Relaxed point defects in Sr2ZnWO6 (P21/c)

Each is one defect in a periodic cell, named by the atoms that it adds and removes. Nearby atoms may have rearranged, and its site needn't be the most stable one. Unless it was free, the lattice is the bulk crystal's, which may come from another functional.

One O vacancy (O47Sr16W8Zn8, charge -2), loosely relaxed in HSE06:
79
Lattice="0 -11.2128 0 5.6203 -5.6064 -7.9214 5.6327 -5.6064 7.9232" pbc="T T T"
Sr 5.635 -8.463 -5.973
Sr 5.617 -14.019 -5.932
O 5.262 -11.114 -5.839
O 5.36 -5.515 -5.839
O 6.853 -12.681 -4.269
O 7.133 -10.017 -4.235
O 6.796 -7.097 -4.191
O 7.109 -15.643 -4.081
Zn 8.428 -14.015 -3.952
W 5.672 -11.189 -3.974
W 5.612 -5.598 -3.967
O 4.199 -12.438 -3.767
O 4.112 -6.81 -3.765
O 4.413 -15.346 -3.709
O 4.462 -9.736 -3.668
O 5.883 -16.892 -2.055
O 6.011 -11.325 -2.11
Sr 8.406 -16.701 -1.972
Sr 5.593 -13.933 -1.966
Sr 2.958 -11.105 -2.008
Sr 8.536 -11.084 -1.967
O 8.093 -14.064 -1.893
O 2.437 -8.54 -1.884
O 8.096 -8.467 -1.895
Sr 5.55 -8.258 -1.895
Sr 2.843 -5.573 -1.882
O 2.482 -2.846 -1.885
O 9.925 -20.795 -0.262
O 4.046 -12.57 -0.265
O 4.439 -9.65 -0.258
O 9.572 -18.113 -0.246
O 4.24 -15.246 -0.216
O 9.884 -15.234 -0.237
O 9.569 -12.574 -0.217
O 3.985 -6.956 -0.137
Zn 11.239 -16.811 0.012
W 2.805 -13.986 0.01
W 8.418 -14.014 0.001
Zn 5.627 -11.206 -0.015
Zn 0.653 -10.645 -0.011
W 2.674 -8.588 -0.004
W 8.442 -8.43 0
Zn 5.571 -5.654 0.013
O 7.205 -15.521 0.216
O 6.921 -12.844 0.247
O 7.294 -9.933 0.241
O 6.947 -7.241 0.239
O 1.218 -7.129 0.248
O 1.385 -1.536 0.237
O 1.56 -4.205 0.264
Sr 5.519 -8.519 1.849
Sr 2.763 -5.812 1.849
O 8.764 -19.586 1.885
Sr 8.399 -16.953 1.942
O 8.734 -14.013 1.901
O 3.156 -13.94 1.895
O 2.939 -8.646 1.871
Sr 5.651 -14.151 1.988
Sr 8.49 -11.328 1.959
Sr 2.838 -11.331 2.055
O 5.322 -11.195 2.088
O 5.296 -5.547 2.083
O 7.143 -15.665 3.699
O 7.143 -10.047 3.707
O 6.8 -7.121 3.695
O 6.789 -12.723 3.771
W 5.648 -16.825 3.966
Zn 2.826 -14.013 3.97
Zn 8.429 -14.03 3.974
W 5.657 -11.18 3.961
Zn 8.424 -8.414 3.964
O 4.483 -15.321 4.227
O 4.131 -12.365 4.206
O 4.468 -9.698 4.179
O 4.141 -6.809 4.155
O 5.975 -16.896 5.833
O 5.954 -11.209 5.846
Sr 5.582 -13.792 5.983
Sr 5.606 -8.238 6.004

W in place of one Zn atom (O48Sr16W9Zn7, charge +4), loosely relaxed in r2SCAN:
80
Lattice="0 -11.2128 0 5.6203 -5.6064 -7.9214 5.6327 -5.6064 7.9232" pbc="T T T"
O 5.383 -5.592 -6.011
Sr 5.638 -14.011 -5.886
O 5.437 -11.219 -5.868
Sr 5.644 -8.506 -5.933
O 7.034 -15.558 -4.193
O 6.871 -7.026 -4.209
O 6.907 -12.632 -4.084
O 7.051 -9.933 -4.104
W 5.625 -11.206 -3.958
Zn 2.811 -8.411 -3.962
Zn 2.812 -2.806 -3.962
W 5.661 -16.826 -3.855
O 4.386 -15.407 -3.808
O 4.201 -12.486 -3.814
O 4.345 -9.787 -3.838
O 4.214 -6.847 -3.794
O 5.818 -11.204 -2.053
Sr 2.754 -5.538 -2.069
O 5.964 -16.848 -2.039
Sr 8.558 -16.766 -2.006
Sr 5.644 -13.892 -2.037
Sr 2.859 -11.168 -2.025
Sr 8.394 -11.175 -2.007
Sr 5.63 -8.439 -2.033
O 8.234 -14.038 -1.866
O 2.536 -8.506 -1.887
O 8.217 -8.439 -1.872
O 2.539 -2.776 -1.886
O 9.99 -20.981 -0.168
O 9.688 -18.222 -0.165
O 4.308 -15.245 -0.235
O 4.002 -12.537 -0.156
O 9.806 -12.477 -0.167
O 4.226 -9.657 -0.151
O 4.038 -6.916 -0.246
O 9.912 -15.217 -0.148
Zn 5.631 -16.819 0.002
W 2.901 -14.078 -0.024
W 8.383 -14.101 0.032
Zn 5.627 -11.215 0
W 8.355 -8.351 0.024
W 2.875 -8.323 -0.032
Zn 0.003 -5.609 0
W 0 -0.001 0
O 7.028 -12.772 0.149
O 1.344 -7.214 0.149
O 7.219 -15.51 0.247
O 1.447 -9.957 0.166
O 7.25 -9.889 0.156
O 6.949 -7.183 0.237
O 1.569 -4.209 0.166
O 1.262 -1.45 0.166
O 8.717 -19.656 1.886
O 3.037 -13.989 1.872
O 8.718 -13.923 1.888
O 3.019 -8.394 1.865
Sr 5.627 -13.991 2.032
Sr 2.863 -11.255 2.009
Sr 8.397 -11.26 2.024
Sr 5.611 -8.536 2.039
Sr 2.701 -5.662 2.011
O 5.294 -5.578 2.041
Sr 8.501 -16.889 2.069
O 5.438 -11.225 2.053
O 7.04 -15.582 3.798
O 6.909 -12.641 3.837
O 7.054 -9.943 3.815
O 6.869 -7.022 3.809
W 5.593 -5.604 3.857
W 5.629 -11.223 3.959
Zn 2.817 -8.413 3.96
Zn 2.818 -2.806 3.961
O 4.204 -12.496 4.105
O 4.348 -9.797 4.084
O 4.384 -15.403 4.209
O 4.218 -6.872 4.188
Sr 5.611 -13.923 5.935
O 5.818 -11.21 5.869
Sr 5.616 -8.417 5.886
O 5.871 -16.839 6.009

W in place of one Zn atom (O48Sr16W9Zn7, charge +2, atomic moments summing to 1.9 μB), relaxed in r2SCAN:
80
Lattice="0 -11.2128 0 5.6203 -5.6064 -7.9214 5.6327 -5.6064 7.9232" pbc="T T T"
O 5.368 -5.561 -5.963
Sr 5.651 -14.012 -5.895
O 5.382 -11.219 -5.86
Sr 5.632 -8.521 -5.941
O 7.063 -15.564 -4.167
O 7.083 -9.96 -4.158
O 6.847 -7.042 -4.234
O 6.889 -12.648 -4.113
W 5.632 -11.204 -3.956
Zn 2.811 -8.412 -3.962
Zn 2.812 -2.806 -3.962
W 5.643 -16.822 -3.911
O 4.391 -15.383 -3.796
O 4.193 -12.467 -3.777
O 4.386 -9.762 -3.795
O 4.177 -6.833 -3.787
O 5.946 -16.865 -2.065
O 5.874 -11.205 -2.059
Sr 8.508 -16.738 -1.975
Sr 5.643 -13.917 -2
Sr 2.859 -11.154 -2.021
Sr 8.412 -11.172 -2.012
Sr 5.591 -8.385 -1.986
Sr 2.79 -5.563 -2.007
O 8.202 -14.036 -1.888
O 2.548 -8.451 -1.91
O 8.171 -8.464 -1.877
O 2.501 -2.786 -1.885
O 9.926 -20.972 -0.2
O 9.71 -18.225 -0.208
O 4.252 -15.27 -0.24
O 9.876 -15.287 -0.172
O 4.06 -12.568 -0.217
O 9.757 -12.568 -0.164
O 4.238 -9.675 -0.176
O 4.067 -6.964 -0.222
W 2.857 -14.04 -0.014
W 8.432 -14.035 0.015
Zn 5.628 -11.215 0
W 2.823 -8.394 -0.015
W 8.398 -8.388 0.014
Zn 0.001 -5.609 -0.001
Zn 5.628 -5.609 0
W 0.001 -0.002 -0.001
O 7.188 -15.464 0.223
O 7.017 -12.753 0.177
O 1.497 -9.86 0.165
O 7.196 -9.861 0.217
O 7.003 -7.16 0.241
O 1.379 -7.142 0.173
O 1.546 -4.204 0.207
O 1.329 -1.456 0.201
O 8.754 -19.642 1.886
O 3.084 -13.965 1.877
O 8.706 -13.977 1.91
O 3.053 -8.392 1.888
Sr 8.466 -16.867 2.006
Sr 5.664 -14.044 1.987
Sr 2.843 -11.258 2.011
Sr 8.395 -11.275 2.023
Sr 5.613 -8.513 2
Sr 2.747 -5.69 1.976
O 5.381 -11.224 2.059
O 5.31 -5.564 2.066
O 7.078 -15.596 3.787
O 6.869 -12.667 3.796
O 7.062 -9.961 3.778
O 6.865 -7.045 3.797
W 5.612 -5.607 3.912
W 5.623 -11.226 3.956
Zn 2.818 -8.412 3.96
Zn 2.818 -2.806 3.961
O 4.367 -9.781 4.113
O 4.408 -15.386 4.234
O 4.172 -12.468 4.159
O 4.193 -6.866 4.167
Sr 5.623 -13.908 5.94
O 5.873 -11.209 5.86
Sr 5.604 -8.417 5.897
O 5.887 -16.867 5.964

W in place of one Zn atom (O48Sr16W9Zn7, atomic moments summing to 1.9 μB), loosely relaxed in r2SCAN:
80
Lattice="0 -11.2128 0 5.6203 -5.6064 -7.9214 5.6327 -5.6064 7.9232" pbc="T T T"
Sr 5.637 -14.023 -5.906
O 5.317 -11.206 -5.853
Sr 5.649 -8.547 -5.927
O 5.402 -5.56 -5.921
O 6.852 -12.68 -4.161
O 7.115 -10.011 -4.196
O 6.819 -7.094 -4.173
O 7.111 -15.593 -4.132
W 5.628 -16.816 -3.959
W 5.632 -11.208 -3.957
Zn 2.811 -8.412 -3.962
Zn 2.812 -2.806 -3.962
O 4.415 -15.332 -3.801
O 4.164 -12.433 -3.751
O 4.119 -6.796 -3.802
O 4.441 -9.726 -3.74
O 5.89 -16.855 -2.064
O 5.921 -11.249 -2.066
Sr 8.441 -16.712 -1.955
Sr 5.622 -13.935 -1.963
Sr 8.424 -11.158 -2.025
Sr 2.857 -11.116 -2.014
Sr 5.603 -8.307 -1.958
Sr 2.84 -5.526 -1.968
O 8.186 -13.97 -1.892
O 8.16 -8.504 -1.902
O 2.516 -8.413 -1.921
O 2.516 -2.85 -1.896
O 9.913 -20.935 -0.175
O 9.701 -18.205 -0.245
O 9.902 -15.278 -0.207
O 4.267 -15.247 -0.19
O 4.051 -12.542 -0.243
O 4.266 -9.657 -0.223
O 4.043 -6.944 -0.195
O 9.741 -12.548 -0.134
W 2.82 -14.007 0.005
W 8.449 -14.019 0.013
Zn 5.627 -11.216 0
W 2.804 -8.41 -0.014
W 8.433 -8.425 -0.003
Zn 0.001 -5.609 -0.001
Zn 5.627 -5.609 0
W 0 -0.002 -0.001
O 1.513 -9.882 0.136
O 7.213 -15.486 0.197
O 6.989 -12.773 0.224
O 7.202 -9.888 0.243
O 1.352 -7.151 0.208
O 6.989 -7.182 0.19
O 1.553 -4.224 0.245
O 1.343 -1.493 0.175
O 8.741 -19.577 1.896
O 8.74 -14.014 1.92
O 3.097 -13.924 1.903
O 3.07 -8.457 1.891
Sr 8.413 -16.903 1.97
Sr 5.654 -14.123 1.958
Sr 2.83 -11.271 2.027
Sr 8.395 -11.311 2.013
Sr 5.636 -8.496 1.965
Sr 2.811 -5.715 1.954
O 5.332 -11.181 2.066
O 5.363 -5.574 2.065
O 6.814 -12.703 3.74
O 7.137 -15.632 3.802
O 7.092 -9.996 3.752
O 6.841 -7.098 3.802
W 5.624 -11.219 3.956
Zn 2.818 -8.412 3.96
W 5.629 -5.614 3.959
Zn 2.818 -2.806 3.96
O 4.144 -6.834 4.131
O 4.437 -15.336 4.174
O 4.141 -12.418 4.197
O 4.403 -9.748 4.162
O 5.852 -16.869 5.922
Sr 5.609 -13.883 5.929
O 5.937 -11.224 5.853
Sr 5.619 -8.406 5.906

W in place of one Zn atom (O48Sr16W9Zn7, charge -2), loosely relaxed in r2SCAN:
80
Lattice="0 -11.2128 0 5.6203 -5.6064 -7.9214 5.6327 -5.6064 7.9232" pbc="T T T"
Sr 5.614 -14.037 -5.913
Sr 5.651 -8.547 -5.926
O 5.432 -5.569 -5.918
O 5.272 -11.187 -5.847
O 6.826 -12.701 -4.2
O 7.132 -10.041 -4.223
O 7.141 -15.609 -4.126
O 6.812 -7.125 -4.143
W 5.622 -16.811 -3.991
W 5.634 -11.213 -3.956
Zn 2.811 -8.412 -3.961
Zn 2.811 -2.806 -3.962
O 4.423 -15.299 -3.806
O 4.09 -6.78 -3.817
O 4.15 -12.41 -3.731
O 4.477 -9.707 -3.7
O 5.864 -16.839 -2.056
O 5.961 -11.279 -2.07
Sr 8.44 -11.15 -2.018
Sr 2.856 -11.097 -2.015
Sr 8.396 -16.705 -1.943
Sr 5.603 -13.958 -1.943
O 8.163 -13.959 -1.9
O 8.156 -8.534 -1.918
O 2.504 -8.396 -1.935
Sr 5.615 -8.248 -1.944
Sr 2.885 -5.505 -1.95
O 2.525 -2.89 -1.915
O 9.703 -18.193 -0.265
O 4.05 -12.524 -0.264
O 4.273 -9.653 -0.267
O 9.918 -15.268 -0.239
O 4.279 -15.243 -0.164
O 4.033 -6.935 -0.184
O 9.912 -20.929 -0.145
O 9.736 -12.541 -0.123
W 2.799 -13.987 0.008
W 8.464 -14.001 0.011
W 0.002 -11.213 0.001
Zn 5.627 -11.215 0
W 2.79 -8.426 -0.011
W 8.456 -8.443 -0.006
Zn 0.001 -5.608 -0.001
Zn 5.627 -5.609 0
O 1.521 -9.888 0.122
O 1.343 -1.5 0.142
O 7.224 -15.494 0.183
O 1.337 -7.16 0.241
O 6.977 -7.185 0.162
O 6.981 -12.776 0.268
O 7.203 -9.904 0.265
O 1.551 -4.236 0.266
O 8.732 -19.538 1.916
Sr 5.641 -14.183 1.943
O 8.751 -14.033 1.935
O 3.1 -13.895 1.919
O 3.093 -8.469 1.9
Sr 5.655 -8.469 1.945
Sr 2.86 -5.724 1.943
Sr 8.368 -16.925 1.951
Sr 2.811 -11.281 2.019
Sr 8.399 -11.332 2.013
O 5.293 -11.149 2.072
O 5.39 -5.59 2.056
O 6.778 -12.721 3.7
O 7.106 -10.021 3.731
O 7.166 -15.649 3.817
O 6.833 -7.132 3.806
W 5.621 -11.216 3.958
Zn 2.818 -8.412 3.96
W 5.636 -5.62 3.99
Zn 2.818 -2.807 3.961
O 4.445 -15.305 4.146
O 4.114 -6.819 4.127
O 4.124 -12.389 4.224
O 4.429 -9.727 4.2
O 5.983 -11.241 5.848
O 5.82 -16.859 5.919
Sr 5.604 -13.878 5.928
Sr 5.642 -8.393 5.912

W in place of one Zn atom (O48Sr16W9Zn7, charge -1, atomic moments summing to 0.9 μB), loosely relaxed in r2SCAN:
80
Lattice="0 -11.2128 0 5.6203 -5.6064 -7.9214 5.6327 -5.6064 7.9232" pbc="T T T"
Sr 5.637 -14.022 -5.91
Sr 5.638 -8.553 -5.934
O 5.41 -5.554 -5.924
O 5.302 -11.201 -5.849
O 6.843 -12.687 -4.173
O 7.123 -10.02 -4.207
O 6.812 -7.101 -4.182
O 7.124 -15.595 -4.128
W 5.621 -16.815 -3.971
W 5.634 -11.21 -3.954
Zn 2.811 -8.413 -3.961
Zn 2.811 -2.806 -3.962
O 4.418 -15.322 -3.803
O 4.106 -6.798 -3.801
O 4.161 -12.427 -3.74
O 4.455 -9.72 -3.727
O 5.888 -16.855 -2.064
O 5.942 -11.254 -2.067
Sr 8.437 -11.162 -2.015
Sr 2.857 -11.108 -2.017
Sr 2.861 -5.527 -1.953
Sr 8.421 -16.708 -1.945
O 8.181 -13.975 -1.9
Sr 5.623 -13.949 -1.949
O 8.156 -8.511 -1.905
O 2.52 -8.403 -1.931
Sr 5.599 -8.279 -1.945
O 2.507 -2.856 -1.902
O 9.705 -18.194 -0.255
O 4.058 -12.534 -0.263
O 9.909 -20.937 -0.174
O 9.906 -15.28 -0.218
O 4.269 -15.245 -0.188
O 4.269 -9.659 -0.243
O 4.045 -6.939 -0.186
O 9.738 -12.553 -0.127
W 2.812 -13.998 0.003
W 8.461 -14.007 0.013
Zn 5.628 -11.215 0
W 2.796 -8.422 -0.012
W 8.443 -8.43 -0.003
Zn 0.001 -5.609 -0.001
Zn 5.628 -5.609 0
W 0.001 -0.002 -0.001
O 1.516 -9.874 0.128
O 7.209 -15.488 0.185
O 6.986 -12.77 0.244
O 6.986 -7.184 0.188
O 1.35 -7.148 0.219
O 1.346 -1.492 0.174
O 7.198 -9.894 0.263
O 1.551 -4.234 0.255
O 8.748 -19.573 1.903
Sr 5.656 -14.149 1.946
O 8.734 -14.026 1.932
O 3.099 -13.918 1.905
O 3.075 -8.454 1.901
Sr 5.631 -8.479 1.949
Sr 2.835 -5.722 1.947
Sr 8.394 -16.903 1.952
Sr 2.819 -11.268 2.014
Sr 8.399 -11.322 2.019
O 5.314 -11.174 2.068
O 5.368 -5.573 2.065
O 6.8 -12.709 3.727
O 7.093 -10.002 3.74
O 7.149 -15.632 3.801
O 6.837 -7.107 3.805
W 5.621 -11.22 3.955
Zn 2.818 -8.412 3.96
W 5.633 -5.615 3.972
Zn 2.818 -2.806 3.96
O 4.131 -6.834 4.129
O 4.444 -15.327 4.182
O 4.132 -12.409 4.207
O 4.413 -9.743 4.174
O 5.954 -11.227 5.849
O 5.846 -16.873 5.924
Sr 5.616 -13.874 5.933
Sr 5.617 -8.405 5.911

W in place of one Zn atom (O48Sr16W9Zn7, charge +1, atomic moments summing to 2.8 μB), loosely relaxed in r2SCAN:
80
Lattice="0 -11.2128 0 5.6203 -5.6064 -7.9214 5.6327 -5.6064 7.9232" pbc="T T T"
Sr 5.632 -14.019 -5.894
O 5.343 -11.211 -5.859
Sr 5.642 -8.527 -5.93
O 5.384 -5.566 -5.921
O 7.081 -15.579 -4.152
O 7.095 -9.986 -4.179
O 6.843 -7.073 -4.185
O 6.872 -12.663 -4.14
W 5.632 -11.205 -3.959
Zn 2.811 -8.412 -3.962
Zn 2.811 -2.806 -3.962
W 5.63 -16.82 -3.945
O 4.398 -15.355 -3.78
O 4.18 -12.449 -3.764
O 4.412 -9.743 -3.766
O 4.147 -6.816 -3.8
O 5.913 -16.866 -2.065
O 5.898 -11.226 -2.062
Sr 8.465 -16.74 -1.973
Sr 5.62 -13.929 -1.987
Sr 8.421 -11.158 -2.024
Sr 2.859 -11.141 -2.018
Sr 5.611 -8.34 -1.98
Sr 2.826 -5.523 -1.996
O 8.192 -14.004 -1.888
O 8.158 -8.48 -1.893
O 2.53 -8.44 -1.91
O 2.52 -2.833 -1.9
O 9.909 -20.934 -0.18
O 9.702 -18.212 -0.229
O 4.261 -15.256 -0.213
O 9.897 -15.265 -0.199
O 4.053 -12.554 -0.225
O 9.748 -12.546 -0.153
O 4.245 -9.665 -0.205
O 4.043 -6.953 -0.205
W 2.832 -14.018 -0.004
W 8.437 -14.034 0.013
Zn 5.628 -11.215 0
W 2.819 -8.396 -0.014
W 8.423 -8.41 0.005
Zn 0.001 -5.609 -0.001
Zn 5.628 -5.609 0
W 0.001 -0.001 -0.001
O 7.211 -15.475 0.206
O 7.011 -12.764 0.206
O 1.506 -9.881 0.155
O 7.203 -9.875 0.224
O 1.36 -7.163 0.2
O 6.993 -7.173 0.214
O 1.554 -4.217 0.228
O 1.345 -1.495 0.18
O 8.736 -19.596 1.901
O 8.725 -13.989 1.91
O 3.097 -13.948 1.894
O 3.064 -8.424 1.888
Sr 8.43 -16.907 1.995
Sr 5.644 -14.088 1.981
Sr 2.835 -11.273 2.022
Sr 8.395 -11.288 2.021
Sr 5.636 -8.5 1.987
Sr 2.79 -5.688 1.976
O 5.357 -11.202 2.062
O 5.342 -5.562 2.066
O 7.109 -15.614 3.799
O 6.843 -12.687 3.766
O 7.075 -9.979 3.765
O 6.858 -7.073 3.781
W 5.624 -5.609 3.946
W 5.624 -11.224 3.958
Zn 2.818 -8.412 3.96
Zn 2.818 -2.806 3.961
O 4.384 -9.766 4.14
O 4.413 -15.355 4.185
O 4.16 -12.442 4.18
O 4.174 -6.851 4.152
O 5.872 -16.862 5.921
Sr 5.614 -13.903 5.93
O 5.912 -11.218 5.859
Sr 5.623 -8.409 5.895

W in place of one Zn atom (O48Sr16W9Zn7, charge +3, atomic moments summing to 0.9 μB), loosely relaxed in r2SCAN:
80
Lattice="0 -11.2128 0 5.6203 -5.6064 -7.9214 5.6327 -5.6064 7.9232" pbc="T T T"
Sr 5.624 -14.018 -5.882
O 5.411 -11.222 -5.866
Sr 5.654 -8.504 -5.921
O 5.376 -5.616 -5.934
O 7.039 -15.556 -4.181
O 6.904 -12.635 -4.092
O 7.054 -9.945 -4.113
O 6.887 -7.041 -4.15
W 5.624 -11.205 -3.957
Zn 2.811 -8.413 -3.955
Zn 8.439 -8.413 -3.955
Zn 2.812 -2.805 -3.958
W 5.645 -16.825 -3.909
O 4.375 -15.395 -3.786
O 4.2 -12.481 -3.802
O 4.353 -9.78 -3.816
O 4.203 -6.852 -3.769
O 5.941 -16.834 -2.052
O 5.83 -11.215 -2.051
Sr 2.787 -5.492 -2.056
Sr 8.512 -16.787 -2.016
Sr 5.623 -13.917 -2.027
Sr 2.858 -11.167 -2.016
Sr 8.399 -11.165 -2.011
Sr 5.646 -8.402 -2.027
O 8.229 -14.032 -1.858
O 2.512 -8.53 -1.875
O 8.204 -8.44 -1.883
O 2.561 -2.81 -1.899
O 4.022 -6.913 -0.253
O 9.955 -20.923 -0.15
O 9.676 -18.197 -0.174
O 4.3 -15.231 -0.212
O 9.93 -15.196 -0.154
O 4.01 -12.535 -0.152
O 9.81 -12.458 -0.168
O 4.223 -9.655 -0.155
Zn 5.63 -16.819 -0.004
W 8.389 -14.105 0.037
W 2.861 -14.045 -0.009
Zn 5.628 -11.217 0.003
W 8.394 -8.384 0.019
W 2.87 -8.325 -0.027
Zn 0.002 -5.611 0.002
W 0.002 -0.002 0.002
O 7.035 -12.775 0.164
O 1.444 -9.978 0.189
O 7.243 -9.892 0.164
O 1.326 -7.239 0.162
O 6.956 -7.197 0.216
O 1.581 -4.235 0.178
O 1.299 -1.511 0.161
O 7.232 -15.516 0.255
O 8.696 -19.616 1.907
O 3.05 -13.992 1.893
O 8.741 -13.909 1.888
O 3.03 -8.399 1.868
Sr 5.61 -14.025 2.031
Sr 2.863 -11.265 2.021
Sr 8.392 -11.266 2.022
Sr 5.636 -8.52 2.031
Sr 2.738 -5.642 2.019
Sr 8.473 -16.931 2.061
O 5.426 -11.223 2.058
O 5.311 -5.595 2.057
O 7.053 -15.581 3.78
O 6.903 -12.653 3.826
O 7.057 -9.949 3.807
O 6.878 -7.036 3.792
W 5.609 -5.606 3.908
W 5.634 -11.225 3.964
Zn 2.819 -8.413 3.965
O 4.204 -12.487 4.126
O 4.352 -9.798 4.1
O 4.37 -15.391 4.164
O 4.217 -6.874 4.194
O 5.879 -16.82 5.95
Sr 5.602 -13.934 5.931
O 5.849 -11.21 5.871
Sr 5.631 -8.408 5.888

W in place of one Zn atom (O48Sr16W9Zn7, charge +4), loosely relaxed in HSE06:
80
Lattice="0 -11.2128 0 5.6203 -5.6064 -7.9214 5.6327 -5.6064 7.9232" pbc="T T T"
O 5.374 -5.59 -6.02
Sr 5.64 -14.02 -5.892
O 5.434 -11.216 -5.861
Sr 5.642 -8.508 -5.932
O 7.03 -15.564 -4.206
O 6.865 -7.021 -4.218
O 6.899 -12.63 -4.086
O 7.046 -9.939 -4.105
W 5.625 -11.207 -3.958
Zn 2.812 -8.411 -3.962
Zn 2.812 -2.805 -3.962
W 5.664 -16.824 -3.858
O 4.394 -15.413 -3.806
O 4.204 -12.481 -3.812
O 4.351 -9.792 -3.833
O 4.224 -6.842 -3.791
O 5.974 -16.85 -2.05
O 5.822 -11.208 -2.059
Sr 2.749 -5.531 -2.075
Sr 8.566 -16.763 -2.01
Sr 5.645 -13.884 -2.04
Sr 2.856 -11.163 -2.022
Sr 8.397 -11.166 -2.004
Sr 5.629 -8.442 -2.038
O 8.232 -14.044 -1.857
O 2.529 -8.514 -1.879
O 8.214 -8.439 -1.862
O 2.53 -2.772 -1.878
O 4.025 -6.918 -0.258
O 10.005 -20.979 -0.174
O 9.678 -18.225 -0.165
O 4.306 -15.232 -0.243
O 3.986 -12.534 -0.159
O 9.807 -12.466 -0.176
O 4.222 -9.648 -0.151
O 9.912 -15.205 -0.148
Zn 5.63 -16.819 0.001
W 2.9 -14.075 -0.026
W 8.386 -14.101 0.033
Zn 5.627 -11.215 0
W 8.356 -8.354 0.026
W 2.872 -8.324 -0.033
Zn 0.002 -5.609 0
W 0 -0.002 -0.001
O 1.343 -7.225 0.149
O 7.032 -12.781 0.151
O 1.446 -9.967 0.175
O 7.266 -9.893 0.16
O 6.951 -7.195 0.245
O 1.579 -4.205 0.166
O 1.247 -1.452 0.172
O 7.231 -15.509 0.259
O 8.726 -19.659 1.878
O 3.04 -13.99 1.862
O 8.725 -13.914 1.88
O 3.022 -8.388 1.856
Sr 5.627 -13.988 2.037
Sr 2.86 -11.264 2.006
Sr 8.4 -11.265 2.021
Sr 5.61 -8.545 2.042
Sr 2.693 -5.665 2.012
Sr 8.507 -16.896 2.076
O 5.434 -11.221 2.06
O 5.284 -5.577 2.051
O 7.031 -15.586 3.794
O 6.904 -12.637 3.832
O 7.051 -9.948 3.813
O 6.861 -7.016 3.806
W 5.592 -5.605 3.86
W 5.629 -11.222 3.959
Zn 2.817 -8.412 3.961
Zn 2.818 -2.805 3.961
O 4.209 -12.49 4.106
O 4.356 -9.798 4.087
O 4.39 -15.408 4.218
O 4.223 -6.864 4.203
Sr 5.613 -13.921 5.933
O 5.821 -11.213 5.862
Sr 5.615 -8.408 5.892
O 5.88 -16.842 6.019

W in place of one Zn atom (O48Sr16W9Zn7, charge +3, atomic moments summing to 1 μB), loosely relaxed in HSE06:
80
Lattice="0 -11.2128 0 5.6203 -5.6064 -7.9214 5.6327 -5.6064 7.9232" pbc="T T T"
Sr 5.623 -14.032 -5.884
O 5.406 -11.217 -5.857
Sr 5.658 -8.504 -5.924
O 5.366 -5.611 -5.932
O 7.039 -15.566 -4.191
O 6.874 -7.037 -4.16
O 6.893 -12.636 -4.098
O 7.051 -9.951 -4.118
W 5.624 -11.206 -3.956
Zn 2.811 -8.413 -3.956
Zn 2.812 -2.806 -3.958
W 5.645 -16.824 -3.906
O 4.386 -15.398 -3.782
O 4.201 -12.474 -3.795
O 4.362 -9.782 -3.809
O 4.207 -6.846 -3.756
O 5.948 -16.832 -2.059
O 5.84 -11.218 -2.057
Sr 2.782 -5.487 -2.059
Sr 8.514 -16.78 -2.02
Sr 5.622 -13.91 -2.027
Sr 2.854 -11.162 -2.016
Sr 8.401 -11.154 -2.007
Sr 5.646 -8.402 -2.029
O 2.5 -8.537 -1.867
O 8.2 -8.441 -1.873
O 2.551 -2.812 -1.887
O 8.229 -14.029 -1.849
O 4.006 -6.917 -0.259
O 9.961 -20.913 -0.16
O 9.659 -18.191 -0.177
O 4.3 -15.22 -0.211
O 9.934 -15.179 -0.158
O 4 -12.537 -0.162
O 9.819 -12.445 -0.176
O 4.213 -9.65 -0.16
Zn 5.629 -16.82 -0.001
W 8.392 -14.106 0.038
W 2.86 -14.046 -0.009
Zn 5.628 -11.216 0.004
W 8.395 -8.385 0.018
W 2.866 -8.325 -0.029
Zn 0.001 -5.61 0.002
W 0.002 -0.002 0.002
O 7.045 -12.78 0.169
O 1.437 -9.99 0.193
O 7.255 -9.893 0.173
O 1.322 -7.253 0.167
O 6.956 -7.21 0.219
O 1.597 -4.241 0.182
O 1.294 -1.521 0.169
O 7.248 -15.514 0.266
O 8.705 -19.615 1.895
O 3.056 -13.991 1.882
O 8.754 -13.9 1.878
O 3.03 -8.4 1.857
Sr 5.61 -14.025 2.033
Sr 2.858 -11.276 2.017
Sr 8.4 -11.27 2.023
Sr 5.637 -8.528 2.033
Sr 2.736 -5.649 2.026
Sr 8.478 -16.939 2.066
O 5.417 -11.218 2.065
O 5.306 -5.599 2.067
O 7.048 -15.587 3.768
O 6.894 -12.65 3.818
O 7.056 -9.957 3.801
O 6.868 -7.033 3.79
W 5.609 -5.607 3.909
W 5.633 -11.224 3.964
Zn 2.818 -8.412 3.964
Zn 2.818 -2.806 3.965
O 4.206 -12.48 4.128
O 4.363 -9.796 4.106
O 4.382 -15.394 4.17
O 4.217 -6.865 4.201
O 5.89 -16.825 5.945
Sr 5.598 -13.931 5.933
O 5.852 -11.215 5.864
Sr 5.632 -8.398 5.891
